Relaxed crystal structures

CaPr2Cu4P4 (C2/m), relaxed in r2SCAN:
{"group": "I2/m", "cell": {"a": 7.155, "b": 4.046, "c": 14.264, "beta": 90.41}, "sites": [["Ca", "2a", 0, 0, 0], ["Pr", "4i", -0.0101, 0, 0.2579], ["Cu", "4i", 0.6384, 0, 0.0736], ["Cu", "4i", 0.6683, 0, 0.6161], ["P", "4i", 0.328, 0, 0.1152], ["P", "4i", 0.3306, 0, 0.6199]]}

Er2Cu2Pb (Cmmm), relaxed in r2SCAN:
{"group": "Cmmm", "cell": {"a": 4.289, "b": 13.693, "c": 3.585}, "sites": [["Er", "4i", 0, 0.1361, 0], ["Cu", "4j", 0, 0.2954, 0.5], ["Pb", "2c", 0.5, 0, 0.5]]}

Er2Cu2Pb (P4/mbm), relaxed in r2SCAN:
{"group": "P4/mbm", "cell": {"a": 7.441, "c": 3.749}, "sites": [["Er", "4h", 0.1693, 0.6693, 0.5], ["Cu", "4g", 0.3813, 0.8813, 0], ["Pb", "2a", 0, 0, 0]]}
